Relaxed structures from a DFT study of a C dangling bond (backed by three Si) near the interface of SiO2 on 4H-SiC(1-100)

They can include metastable forms and reference structures, such as a clean host or a free molecule. Learned potentials proposed many of the starting structures, and made any amorphous part.

A reaction's end (C80H5O69Si112, net moment 1 μB), relaxed in r2SCAN:
266
Lattice="12.3112 0 0 0 10.0772 0 -0.1149 0.7693 25.09" pbc="T T T"
Si 7.63 5.17 0.185
Si 4.535 5.281 0.171
C 7.767 7.075 0.202
C 1.496 7.186 0.236
C 4.611 7.195 0.153
H 3.041 10.034 0.172
Si 10.756 5.147 0.348
Si 1.486 5.296 0.311
C 10.748 7.039 0.37
Si 6.103 2.696 1.135
Si 3.033 2.787 1.12
C 9.159 4.545 1.127
C 6.082 4.58 1.051
Si 3.062 7.767 1.128
Si 6.169 7.776 1.052
Si 9.191 2.701 1.224
Si 12.301 2.655 1.157
C -0.004 4.541 1.173
C 3.041 4.68 1.182
Si 9.22 7.763 1.196
Si 12.287 7.764 1.181
C 3.049 9.635 1.196
C 12.24 9.643 1.191
C 6.173 9.66 1.158
C 9.199 9.658 1.177
Si 1.505 0.199 2.04
Si 4.599 0.208 2.02
C 1.534 2.092 2.03
C 4.558 2.106 2.002
Si 7.671 0.194 2.088
Si 10.729 0.191 2.094
C 7.64 2.09 2.066
C 10.749 2.085 2.071
Si 6.116 5.222 2.873
Si 9.186 5.217 2.914
Si 12.288 5.206 2.947
Si 3.051 5.255 2.946
C 3.059 7.143 2.917
C 6.154 7.121 2.852
C 9.213 7.113 2.947
C 12.291 7.107 2.942
Si 1.518 2.711 3.815
Si 4.576 2.714 3.796
Si 7.656 2.71 3.827
Si 10.747 2.708 3.833
C 1.516 4.601 3.841
C 4.59 4.605 3.804
C 7.65 4.598 3.8
C 10.733 4.595 3.816
Si 7.669 7.74 3.81
Si 10.753 7.737 3.836
Si 1.518 7.752 3.823
Si 4.608 7.757 3.781
C 1.505 9.64 3.821
C 4.6 9.645 3.803
C 7.673 9.628 3.845
C 10.741 9.626 3.853
Si 3.053 0.189 4.697
Si 6.129 0.191 4.707
Si 9.208 0.186 4.733
Si 12.284 0.189 4.722
C 3.049 2.085 4.698
C 6.117 2.085 4.689
C 9.205 2.084 4.717
C 12.286 2.086 4.71
Si 1.509 5.23 5.615
Si 4.592 5.231 5.582
Si 7.662 5.23 5.585
Si 10.74 5.229 5.596
C 1.514 7.125 5.607
C 4.601 7.128 5.57
C 7.671 7.122 5.589
C 10.749 7.12 5.609
Si 3.046 2.709 6.47
Si 6.126 2.708 6.458
Si 9.211 2.709 6.492
Si 12.278 2.711 6.485
C 3.055 4.6 6.494
C 6.123 4.596 6.464
C 9.207 4.599 6.483
C 12.271 4.6 6.498
Si -0.028 7.746 6.503
Si 3.062 7.746 6.481
Si 6.136 7.749 6.472
Si 9.21 7.747 6.491
C -0.029 9.634 6.498
C 3.05 9.635 6.478
C 6.134 9.636 6.48
C 9.215 9.636 6.505
C 4.59 2.082 7.328
C 1.5 2.084 7.357
C 7.664 2.084 7.352
C 10.752 2.092 7.399
Si 1.509 10.266 7.376
Si 4.591 10.263 7.355
Si 7.673 10.267 7.373
Si 10.753 10.27 7.399
Si 6.123 5.229 8.234
C 6.146 7.121 8.244
Si 3.056 5.227 8.281
Si 9.21 5.232 8.265
Si 12.263 5.229 8.284
C -0.036 7.123 8.29
C 3.064 7.122 8.269
C 9.213 7.125 8.269
Si 1.494 2.703 9.126
Si 4.595 2.708 9.082
Si 7.659 2.712 9.12
C 7.656 4.599 9.1
Si 4.623 7.736 9.144
C 4.598 9.62 9.124
C 7.681 9.636 9.147
Si 10.752 2.717 9.19
C 1.492 4.592 9.151
C 4.609 4.597 9.168
C 10.729 4.608 9.215
Si 1.516 7.747 9.155
Si 7.677 7.751 9.153
Si 10.732 7.752 9.188
C 1.503 9.633 9.157
C 10.757 9.642 9.181
C 3.055 2.051 9.917
C 6.11 2.073 9.962
C 9.189 2.084 10.018
Si 3.062 10.23 10.012
Si 6.13 10.266 9.998
C -0.007 2.102 10.104
Si -0.021 10.273 10.09
Si 9.216 10.276 10.053
Si 7.646 5.238 10.848
Si 1.488 5.239 10.92
C 1.523 7.128 10.933
C 4.666 7.116 10.931
C 7.681 7.135 10.939
Si 4.649 5.223 10.983
Si 10.72 5.26 11.024
C 10.714 7.152 10.999
Si 3.041 2.701 11.616
Si 6.067 2.679 11.716
C 3.036 4.59 11.749
Si 9.197 2.697 11.797
C 9.12 4.569 11.782
Si 3.112 7.7 11.779
Si -0.025 7.762 11.814
Si 6.175 7.803 11.835
C 3.076 9.571 11.797
C 6.139 9.677 11.767
C 9.217 9.689 11.844
Si 0.005 2.769 11.933
C 6.206 4.552 11.861
C -0.041 4.657 11.934
Si 9.174 7.814 11.881
C -0.013 9.621 11.887
C 10.747 2.034 12.558
C 4.519 2.091 12.595
C 7.601 2.117 12.639
C 1.619 2.051 12.657
Si 1.57 10.222 12.694
Si 4.593 10.277 12.658
Si 7.648 10.327 12.682
Si 10.763 10.277 12.794
O 8.692 4.95 13.153
O 3.283 6.928 13.235
O 12.247 7.109 13.318
Si 7.149 4.454 13.53
Si 2.992 5.336 13.457
O 6.384 7.491 13.464
O 8.975 7.563 13.516
Si 0.083 5.51 13.624
O 7.297 2.838 13.888
O 2.13 2.521 13.957
Si 3.774 2.775 14.131
H 4.627 9.82 14.062
O 1.565 5.245 14.201
O 1.724 9.719 14.225
O 7.606 9.718 14.197
O 4.011 4.404 14.327
Si 7.654 8.087 14.345
O 10.819 9.857 14.376
O 11.378 5.1 14.805
O 6.653 5.122 14.88
O 4.21 2.078 15.495
O 2.782 7.741 15.745
Si 1.75 9 15.669
O 7.644 7.805 15.938
Si 11.18 9.419 15.902
O 0.224 8.52 15.956
H 8.13 2.202 16.232
O 11.033 3.09 16.448
Si 11.327 4.677 16.365
Si 6.1 5.168 16.396
O 5.066 6.418 16.449
O 9.943 8.678 16.597
O 11.518 0.607 16.829
Si 3.979 7.532 16.832
O 2.267 10.1 16.756
Si 4.189 2.843 16.924
H 8.153 2.275 16.971
O 5.472 3.795 16.974
O 2.941 3.862 17.078
O 0.439 4.935 17.139
O 10.106 5.439 17.082
O 4.614 9.034 17.095
Si 8.5 8.345 17.247
O 7.398 5.287 17.302
Si 11.696 2.037 17.477
O 0.934 2.426 17.732
Si 3.576 10.154 17.727
Si 1.525 3.933 17.835
O 4.157 1.578 17.943
Si 8.793 5.531 18.024
O 7.763 9.625 17.971
O 3.25 7.104 18.221
O 8.688 7.142 18.354
O 11.02 2.159 18.935
O 8.893 4.361 19.163
O 3.178 9.594 19.198
O 1.813 4.347 19.37
Si 8.018 10.2 19.502
Si 3.334 8.015 19.562
O 9.595 9.793 19.612
O 7.891 1.784 19.786
O 4.819 7.778 20.145
Si 8.562 3.244 20.327
O 11.698 8.16 20.342
Si 11.281 2.165 20.535
O 2.09 7.6 20.48
O 7.018 9.315 20.482
Si 10.677 9.377 20.736
Si 1.208 4.344 20.868
O 0.205 3.084 21.012
O 11.543 10.721 21.039
O 9.906 2.786 21.115
O 0.386 5.737 21.064
Si 0.611 7.344 21.071
Si 6.112 8.065 21.067
O 6.935 6.672 21.234
O 7.782 4.175 21.444
O 2.441 4.149 21.938
O 9.68 8.982 21.938
Si 7.802 5.647 22.16
O 9.242 6.429 22.347
O 5.493 8.334 22.532
O 0.614 7.903 22.576
Si 9.378 7.897 23.064
O 2.938 8.965 23.111
Si 2.746 4.511 23.485
Si 1.407 8.795 23.643
Si 4.476 8.929 23.612
O 7.312 5.473 23.711
O 0.774 10.31 23.684
O 4.968 10.495 23.735
O 4.098 5.422 23.75
O 7.649 0.903 23.856
O 10.498 0.874 23.887
O 1.461 5.425 23.901
O 8.001 8.248 23.9
H 10.699 5.498 24.029
O 10.654 8.132 24.043
Si 11.987 1.042 24.562
Si 6.174 1.12 24.552
Si 9.073 1.21 24.598
O 2.862 3.264 24.563
O 5.962 2.73 24.745
O -0.089 2.661 24.766
O 9.084 2.832 24.812

A reaction's end (C80H5O69Si112, net moment 1 μB), relaxed in r2SCAN:
266
Lattice="12.3112 0 0 0 10.0772 0 -0.1149 0.7693 25.09" pbc="T T T"
Si 7.629 5.17 0.184
Si 4.535 5.281 0.171
C 7.766 7.075 0.202
C 1.496 7.186 0.236
C 4.611 7.195 0.152
H 3.041 10.034 0.172
Si 10.755 5.147 0.347
Si 1.485 5.296 0.311
C 10.748 7.04 0.37
Si 6.102 2.696 1.136
Si 3.033 2.787 1.121
C 9.159 4.545 1.126
C 6.081 4.58 1.051
Si 3.062 7.767 1.127
Si 6.168 7.777 1.052
Si 9.19 2.701 1.224
Si 12.301 2.655 1.157
C -0.005 4.541 1.173
C 3.041 4.68 1.182
Si 9.219 7.763 1.196
Si 12.287 7.764 1.181
C 3.049 9.635 1.196
C 12.24 9.643 1.191
C 6.173 9.66 1.158
C 9.198 9.658 1.177
Si 1.504 0.199 2.04
Si 4.598 0.208 2.02
C 1.534 2.092 2.03
C 4.557 2.106 2.003
Si 7.67 0.194 2.087
Si 10.729 0.191 2.094
C 7.639 2.091 2.066
C 10.749 2.086 2.071
Si 6.115 5.222 2.873
Si 9.186 5.217 2.914
Si 12.288 5.206 2.947
Si 3.05 5.255 2.946
C 3.059 7.143 2.916
C 6.153 7.121 2.852
C 9.212 7.113 2.946
C 12.291 7.107 2.941
Si 1.518 2.711 3.815
Si 4.575 2.714 3.797
Si 7.656 2.71 3.827
Si 10.746 2.708 3.833
C 1.516 4.601 3.84
C 4.59 4.605 3.804
C 7.649 4.598 3.8
C 10.732 4.596 3.815
Si 7.668 7.74 3.81
Si 10.752 7.737 3.835
Si 1.518 7.752 3.823
Si 4.608 7.757 3.781
C 1.504 9.64 3.82
C 4.6 9.646 3.803
C 7.673 9.628 3.845
C 10.74 9.626 3.852
Si 3.052 0.189 4.698
Si 6.128 0.191 4.707
Si 9.207 0.186 4.733
Si 12.284 0.189 4.721
C 3.048 2.085 4.699
C 6.116 2.085 4.691
C 9.204 2.084 4.717
C 12.286 2.087 4.71
Si 1.508 5.231 5.615
Si 4.591 5.231 5.582
Si 7.662 5.23 5.585
Si 10.739 5.229 5.596
C 1.514 7.125 5.607
C 4.601 7.128 5.571
C 7.67 7.122 5.588
C 10.749 7.12 5.609
Si 3.045 2.709 6.472
Si 6.126 2.708 6.46
Si 9.21 2.71 6.492
Si 12.278 2.711 6.485
C 3.055 4.6 6.494
C 6.122 4.596 6.465
C 9.206 4.599 6.482
C 12.27 4.601 6.498
Si -0.029 7.747 6.502
Si 3.061 7.746 6.482
Si 6.136 7.749 6.473
Si 9.209 7.748 6.49
C -0.029 9.635 6.497
C 3.049 9.635 6.479
C 6.133 9.636 6.48
C 9.214 9.636 6.504
C 4.59 2.082 7.329
C 1.498 2.084 7.36
C 7.665 2.084 7.355
C 10.751 2.092 7.398
Si 1.508 10.266 7.376
Si 4.591 10.264 7.355
Si 7.673 10.267 7.373
Si 10.752 10.27 7.397
Si 6.123 5.228 8.235
C 6.145 7.121 8.244
Si 3.055 5.227 8.283
Si 9.209 5.232 8.264
Si 12.263 5.23 8.283
C -0.037 7.123 8.289
C 3.063 7.122 8.27
C 9.212 7.125 8.268
Si 1.488 2.702 9.131
Si 4.594 2.708 9.083
Si 7.664 2.711 9.125
C 7.656 4.599 9.1
Si 4.623 7.736 9.144
C 4.597 9.62 9.124
C 7.681 9.637 9.147
Si 10.752 2.717 9.189
C 1.49 4.592 9.152
C 4.609 4.597 9.169
C 10.728 4.609 9.213
Si 1.514 7.747 9.155
Si 7.676 7.752 9.153
Si 10.732 7.752 9.186
C 1.502 9.634 9.157
C 10.757 9.642 9.178
C 3.053 2.051 9.917
C 6.11 2.074 9.963
C 9.197 2.083 10.025
Si 3.061 10.231 10.011
Si 6.129 10.267 9.998
C -0.015 2.102 10.112
Si -0.023 10.275 10.087
Si 9.217 10.277 10.05
Si 7.648 5.238 10.848
Si 1.484 5.239 10.921
C 1.519 7.13 10.935
C 4.665 7.116 10.931
C 7.681 7.136 10.939
Si 4.648 5.223 10.984
Si 10.719 5.261 11.022
C 10.713 7.154 10.996
Si 3.036 2.702 11.616
Si 6.067 2.679 11.717
C 3.034 4.591 11.749
Si 9.21 2.689 11.799
C 9.122 4.565 11.779
Si 3.111 7.7 11.779
Si -0.029 7.768 11.813
Si 6.174 7.804 11.834
C 3.074 9.571 11.797
C 6.138 9.678 11.766
C 9.221 9.697 11.842
Si -0.015 2.758 11.932
C 6.207 4.553 11.861
C -0.045 4.653 11.932
Si 9.176 7.82 11.879
C -0.02 9.63 11.885
C 4.516 2.092 12.595
C 7.604 2.118 12.635
C 1.612 2.052 12.653
C 10.734 2.091 12.722
Si 1.568 10.224 12.692
Si 4.591 10.278 12.657
Si 7.648 10.33 12.679
Si 10.761 10.295 12.796
O 8.698 4.946 13.152
O 3.282 6.928 13.234
O 12.241 7.11 13.317
Si 7.154 4.451 13.527
Si 2.99 5.337 13.456
O 6.382 7.494 13.464
O 8.973 7.563 13.513
Si 0.081 5.511 13.619
H 10.665 2.481 13.747
O 7.307 2.837 13.889
O 2.122 2.523 13.955
Si 3.767 2.775 14.13
H 4.626 9.821 14.062
O 1.562 5.249 14.2
O 1.72 9.717 14.224
O 7.608 9.72 14.195
O 4.006 4.403 14.329
Si 7.654 8.089 14.341
O 10.819 9.828 14.368
O 11.378 5.096 14.803
O 6.65 5.124 14.871
O 4.203 2.075 15.493
O 2.789 7.74 15.743
Si 1.755 8.998 15.667
O 7.647 7.808 15.934
Si 11.183 9.409 15.896
O 0.231 8.516 15.963
O 11.026 3.096 16.447
Si 11.332 4.685 16.367
Si 6.106 5.163 16.39
O 5.072 6.412 16.456
H 8.246 2.176 16.571
O 9.95 8.673 16.605
O 11.516 0.614 16.805
Si 3.984 7.528 16.832
O 2.274 10.098 16.753
Si 4.194 2.839 16.922
O 5.484 3.785 16.965
O 2.952 3.862 17.086
O 0.447 4.935 17.135
O 10.118 5.451 17.091
O 4.619 9.029 17.096
Si 8.501 8.348 17.244
O 7.413 5.274 17.284
Si 11.697 2.036 17.47
O 0.936 2.426 17.716
Si 3.582 10.151 17.725
Si 1.531 3.932 17.833
O 4.165 1.574 17.941
Si 8.797 5.533 18.023
O 7.767 9.635 17.962
O 3.249 7.102 18.219
O 8.677 7.144 18.352
O 11.029 2.152 18.93
O 8.896 4.366 19.163
O 3.18 9.593 19.195
O 1.811 4.342 19.37
Si 8.018 10.204 19.497
Si 3.333 8.013 19.56
O 9.593 9.794 19.611
O 7.889 1.786 19.785
O 4.818 7.775 20.144
Si 8.562 3.246 20.323
O 11.695 8.158 20.341
Si 11.283 2.162 20.531
O 2.087 7.6 20.477
O 7.016 9.316 20.472
Si 10.675 9.376 20.735
Si 1.207 4.342 20.869
O 0.205 3.081 21.012
O 11.543 10.718 21.038
O 9.907 2.786 21.107
O 0.386 5.736 21.062
Si 0.609 7.343 21.07
Si 6.112 8.067 21.064
O 6.936 6.674 21.233
O 7.783 4.177 21.442
O 2.441 4.148 21.938
O 9.677 8.982 21.937
Si 7.802 5.648 22.159
O 9.242 6.43 22.346
O 5.493 8.339 22.528
O 0.614 7.902 22.575
Si 9.377 7.897 23.064
O 2.937 8.964 23.11
Si 2.746 4.51 23.486
Si 1.407 8.794 23.642
Si 4.476 8.929 23.611
O 4.097 5.421 23.75
O 7.312 5.473 23.71
O 0.773 10.31 23.683
O 4.967 10.496 23.735
O 7.648 0.903 23.856
O 10.497 0.875 23.886
O 1.461 5.425 23.901
O 8 8.248 23.9
H 10.698 5.497 24.028
O 10.653 8.132 24.043
Si 11.986 1.042 24.562
Si 6.173 1.12 24.552
Si 9.073 1.21 24.598
O 2.861 3.264 24.563
O 5.961 2.73 24.745
O -0.089 2.661 24.765
O 9.083 2.832 24.812

A reaction's end (C80H5O69Si112, net moment 1 μB), relaxed in r2SCAN:
266
Lattice="12.3112 0 0 0 10.0772 0 -0.1149 0.7693 25.09" pbc="T T T"
Si 7.63 5.17 0.184
Si 4.535 5.281 0.171
C 7.766 7.075 0.201
C 1.496 7.186 0.236
C 4.611 7.195 0.152
H 3.041 10.033 0.171
Si 10.756 5.147 0.347
Si 1.486 5.296 0.31
C 10.748 7.039 0.369
Si 6.102 2.696 1.134
Si 3.033 2.786 1.12
C 9.159 4.545 1.126
C 6.081 4.58 1.05
Si 3.062 7.767 1.127
Si 6.169 7.776 1.051
Si 9.191 2.701 1.223
Si 12.301 2.655 1.156
C -0.004 4.541 1.172
C 3.041 4.68 1.182
Si 9.219 7.763 1.195
Si 12.287 7.764 1.18
C 3.049 9.635 1.196
C 12.24 9.643 1.19
C 6.173 9.659 1.157
C 9.198 9.658 1.176
Si 1.504 0.199 2.039
Si 4.599 0.208 2.019
C 1.534 2.091 2.029
C 4.557 2.106 2.002
Si 7.671 0.194 2.087
Si 10.729 0.19 2.093
C 7.639 2.09 2.065
C 10.749 2.085 2.07
Si 6.116 5.221 2.873
Si 9.186 5.216 2.913
Si 12.288 5.205 2.946
Si 3.051 5.255 2.945
C 3.059 7.143 2.916
C 6.154 7.121 2.851
C 9.213 7.113 2.946
C 12.291 7.106 2.941
Si 1.518 2.711 3.814
Si 4.576 2.714 3.795
Si 7.656 2.71 3.826
Si 10.746 2.708 3.832
C 1.516 4.601 3.839
C 4.59 4.605 3.803
C 7.65 4.598 3.799
C 10.733 4.595 3.815
Si 7.669 7.74 3.809
Si 10.752 7.736 3.834
Si 1.518 7.752 3.822
Si 4.608 7.757 3.78
C 1.504 9.64 3.82
C 4.6 9.645 3.802
C 7.673 9.628 3.844
C 10.74 9.625 3.851
Si 3.052 0.189 4.696
Si 6.128 0.191 4.706
Si 9.208 0.186 4.732
Si 12.284 0.189 4.721
C 3.049 2.085 4.697
C 6.116 2.085 4.688
C 9.204 2.084 4.716
C 12.286 2.086 4.709
Si 1.508 5.23 5.614
Si 4.592 5.231 5.58
Si 7.662 5.23 5.584
Si 10.739 5.229 5.595
C 1.514 7.125 5.606
C 4.601 7.128 5.569
C 7.671 7.122 5.588
C 10.749 7.12 5.608
Si 3.046 2.709 6.469
Si 6.125 2.708 6.457
Si 9.21 2.709 6.491
Si 12.278 2.711 6.484
C 3.055 4.6 6.493
C 6.122 4.596 6.463
C 9.206 4.599 6.482
C 12.271 4.6 6.497
Si -0.029 7.746 6.502
Si 3.061 7.746 6.48
Si 6.136 7.749 6.471
Si 9.21 7.747 6.49
C -0.029 9.634 6.497
C 3.049 9.635 6.477
C 6.133 9.636 6.479
C 9.215 9.635 6.504
C 4.59 2.082 7.327
C 1.5 2.083 7.356
C 7.664 2.083 7.351
C 10.751 2.092 7.398
Si 1.509 10.266 7.375
Si 4.591 10.263 7.354
Si 7.672 10.267 7.372
Si 10.752 10.27 7.398
Si 6.123 5.229 8.233
C 6.145 7.121 8.243
Si 3.056 5.227 8.28
Si 9.209 5.231 8.264
Si 12.263 5.229 8.283
C -0.037 7.122 8.289
C 3.063 7.121 8.268
C 9.212 7.125 8.268
Si 1.494 2.703 9.125
Si 4.594 2.708 9.081
Si 7.659 2.712 9.119
C 7.655 4.599 9.098
Si 4.623 7.736 9.143
C 4.597 9.619 9.123
C 7.681 9.636 9.146
Si 10.752 2.716 9.189
C 1.492 4.592 9.15
C 4.609 4.597 9.167
C 10.728 4.608 9.214
Si 1.515 7.746 9.154
Si 7.676 7.751 9.152
Si 10.732 7.752 9.187
C 1.503 9.633 9.156
C 10.757 9.642 9.18
C 3.055 2.05 9.916
C 6.109 2.073 9.961
C 9.189 2.084 10.017
Si 3.062 10.23 10.01
Si 6.129 10.266 9.997
C -0.007 2.101 10.104
Si -0.021 10.273 10.089
Si 9.216 10.276 10.053
Si 7.645 5.238 10.847
Si 1.488 5.239 10.919
C 1.522 7.128 10.932
C 4.665 7.116 10.93
C 7.68 7.135 10.938
Si 4.648 5.223 10.981
Si 10.719 5.26 11.023
C 10.713 7.152 10.998
Si 3.041 2.701 11.615
Si 6.067 2.679 11.715
C 3.036 4.589 11.748
Si 9.195 2.697 11.796
C 9.119 4.569 11.781
Si 3.112 7.7 11.778
Si -0.025 7.762 11.813
Si 6.174 7.803 11.834
C 3.075 9.571 11.796
C 6.139 9.677 11.766
C 9.216 9.689 11.843
Si 0.005 2.769 11.932
C 6.205 4.553 11.859
C -0.042 4.657 11.933
Si 9.174 7.814 11.88
C -0.014 9.621 11.886
C 10.746 2.034 12.558
C 4.518 2.09 12.593
C 7.6 2.117 12.638
C 1.618 2.05 12.656
Si 1.57 10.221 12.693
Si 4.593 10.277 12.656
Si 7.647 10.328 12.682
Si 10.762 10.276 12.793
O 8.691 4.95 13.152
O 3.283 6.928 13.233
O 12.246 7.108 13.317
Si 7.148 4.454 13.528
Si 2.993 5.335 13.456
O 6.383 7.491 13.463
O 8.975 7.563 13.515
Si 0.083 5.51 13.623
O 7.293 2.84 13.885
O 2.13 2.521 13.956
Si 3.773 2.774 14.129
H 4.626 9.82 14.061
O 1.566 5.245 14.2
O 1.725 9.717 14.224
O 7.605 9.717 14.197
O 4.011 4.403 14.326
Si 7.653 8.087 14.343
O 10.819 9.855 14.374
O 11.38 5.101 14.806
O 6.651 5.125 14.876
O 4.209 2.076 15.494
O 2.783 7.738 15.745
Si 1.752 8.998 15.668
O 7.645 7.806 15.937
Si 11.181 9.419 15.901
O 0.225 8.519 15.956
Si 11.332 4.681 16.367
Si 6.105 5.165 16.393
H 8.596 2.325 16.504
O 11.034 3.093 16.451
O 5.068 6.412 16.454
O 9.945 8.68 16.599
H 8 1.912 16.665
O 11.521 0.609 16.824
Si 3.981 7.528 16.833
O 2.27 10.098 16.755
Si 4.193 2.841 16.923
O 5.482 3.787 16.969
O 2.95 3.864 17.083
O 0.446 4.936 17.138
O 10.112 5.441 17.086
O 4.616 9.029 17.094
Si 8.501 8.346 17.246
O 7.406 5.282 17.295
Si 11.702 2.036 17.477
O 0.941 2.427 17.726
Si 3.578 10.151 17.725
Si 1.532 3.934 17.835
O 4.163 1.575 17.94
Si 8.796 5.531 18.025
O 7.762 9.626 17.97
O 3.249 7.102 18.221
O 8.686 7.143 18.353
O 11.029 2.157 18.935
O 8.896 4.364 19.165
O 3.179 9.593 19.196
O 1.814 4.345 19.371
Si 8.019 10.201 19.502
Si 3.334 8.014 19.562
O 9.595 9.793 19.611
O 7.89 1.783 19.791
O 4.819 7.777 20.144
Si 8.562 3.244 20.325
O 11.698 8.159 20.341
Si 11.284 2.164 20.535
O 2.09 7.601 20.48
O 7.019 9.314 20.48
Si 10.677 9.377 20.735
Si 1.209 4.343 20.869
O 0.207 3.083 21.015
O 11.544 10.719 21.039
O 9.907 2.786 21.112
O 0.387 5.736 21.063
Si 0.611 7.343 21.071
Si 6.113 8.065 21.067
O 6.935 6.671 21.233
O 7.783 4.174 21.443
O 2.443 4.149 21.938
O 9.679 8.981 21.937
Si 7.803 5.646 22.159
O 9.242 6.429 22.346
O 5.493 8.334 22.53
O 0.614 7.902 22.575
Si 9.377 7.897 23.063
O 2.938 8.964 23.11
Si 2.747 4.511 23.485
Si 1.407 8.795 23.643
Si 4.476 8.928 23.611
O 7.313 5.472 23.71
O 0.774 10.31 23.683
O 4.968 10.495 23.734
O 4.098 5.422 23.75
O 7.649 0.903 23.855
O 10.498 0.874 23.886
O 1.462 5.425 23.901
O 8.001 8.247 23.899
H 10.699 5.498 24.027
O 10.653 8.132 24.042
Si 11.986 1.042 24.561
Si 6.173 1.12 24.551
Si 9.073 1.21 24.597
O 2.862 3.264 24.562
O 5.962 2.73 24.744
O -0.089 2.661 24.765
O 9.083 2.832 24.811
